Relaxed point defects in MgZrHfN4Li2 (P21/m)

Each is one defect in a periodic cell, named by the atoms that it adds and removes. Nearby atoms may have rearranged, and its site needn't be the most stable one. Unless it was free, the lattice is the bulk crystal's, which may come from another functional.

One N vacancy (Hf12Li24Mg12N47Zr12), relaxed in r2SCAN:
107
Lattice="5.5905 -9.6818 -0.0006 0 -19.3636 0 -14.9077 19.3636 -10.5593" pbc="T T T"
N -9.765 -5.664 -9.21
N -9.771 -2.424 -9.216
N -12.586 -0.789 -9.218
N -9.788 0.807 -9.213
N -9.788 4.034 -9.213
N -12.586 5.63 -9.218
N -9.771 7.265 -9.216
N -12.597 8.874 -9.231
N -9.765 10.505 -9.21
N -12.6 12.102 -9.224
N -12.597 15.33 -9.231
Zr -6.052 -12.123 -8.022
Zr -6.018 -8.942 -7.955
Zr -6.018 -5.581 -7.955
Hf -8.85 -4.043 -8.012
Zr -6.052 -2.4 -8.022
Hf -8.839 -0.821 -8.012
Zr -6.078 0.802 -8.023
Hf -8.864 2.42 -8.013
Zr -6.078 4.039 -8.023
Hf -8.839 5.662 -8.012
Hf -8.85 8.884 -8.012
Hf -8.933 -7.261 -7.937
N -5.114 -13.711 -6.791
N -5.115 -10.478 -6.779
N -7.925 -8.866 -6.802
N -5.117 -7.261 -6.799
N -7.925 -5.657 -6.802
N -5.115 -4.045 -6.779
N -7.93 -2.417 -6.793
N -5.114 -0.812 -6.791
N -7.924 0.805 -6.793
N -5.1 2.42 -6.778
N -7.924 4.036 -6.793
N -7.93 7.257 -6.793
Li -4.205 -15.303 -5.9
Li -4.19 -12.106 -5.916
Li -7.005 -10.508 -5.901
Li -4.169 -8.87 -5.901
Li -6.983 -7.261 -5.94
Li -4.169 -5.652 -5.901
Li -7.005 -4.015 -5.901
Li -4.19 -2.417 -5.916
Li -6.988 -0.805 -5.916
Li -4.205 0.78 -5.9
Li -6.992 2.42 -5.916
Li -6.988 5.646 -5.916
Li -2.328 -15.34 -4.644
Li -2.332 -12.094 -4.639
Li -5.126 -10.487 -4.64
Li -2.322 -8.872 -4.638
Li -5.128 -7.261 -4.642
Li -2.322 -5.65 -4.638
Li -5.126 -4.036 -4.64
Li -2.332 -2.429 -4.639
Li -5.129 -0.819 -4.639
Li -2.328 0.818 -4.644
Li -5.118 2.42 -4.64
Li -5.129 5.66 -4.639
N -1.387 -16.943 -3.774
N -1.388 -13.717 -3.776
N -4.208 -12.098 -3.776
N -1.389 -10.488 -3.773
N -4.206 -8.875 -3.776
N -1.386 -7.261 -3.775
N -4.206 -5.648 -3.776
N -1.389 -4.034 -3.773
N -4.208 -2.424 -3.776
N -1.388 -0.806 -3.776
N -4.208 0.806 -3.778
N -4.208 4.035 -3.778
Hf -0.467 -18.557 -2.567
Hf -0.467 -15.33 -2.567
Zr -3.26 -13.716 -2.551
Hf -0.465 -12.101 -2.555
Zr -3.259 -10.49 -2.556
Hf -0.461 -8.877 -2.567
Hf -0.461 -5.645 -2.567
Zr -3.259 -4.033 -2.556
Hf -0.465 -2.421 -2.555
Zr -3.26 -0.807 -2.551
Zr -3.259 -7.261 -2.54
Zr -3.257 2.42 -2.545
N 3.278 -25.011 -1.339
N 3.275 -21.783 -1.338
N 0.453 -20.171 -1.341
N 3.275 -18.553 -1.334
N 0.458 -16.943 -1.34
N 3.275 -15.333 -1.334
N 0.453 -13.715 -1.341
N 3.275 -12.103 -1.338
N 0.455 -10.488 -1.346
N 3.278 -8.876 -1.339
N 0.458 -7.261 -1.343
N 0.455 -4.035 -1.346
Mg 4.216 -26.625 -0.009
Mg 4.199 -23.395 -0.022
Mg 4.194 -20.158 -0.01
Mg 1.359 -18.603 -0.025
Mg 4.259 -16.943 -0.039
Mg 1.359 -15.284 -0.025
Mg 4.194 -13.729 -0.01
Mg 1.387 -12.101 -0.008
Mg 4.199 -10.491 -0.022
Mg 1.391 -8.875 -0.008
Mg 1.391 -5.648 -0.008
Mg 1.387 -2.422 -0.008
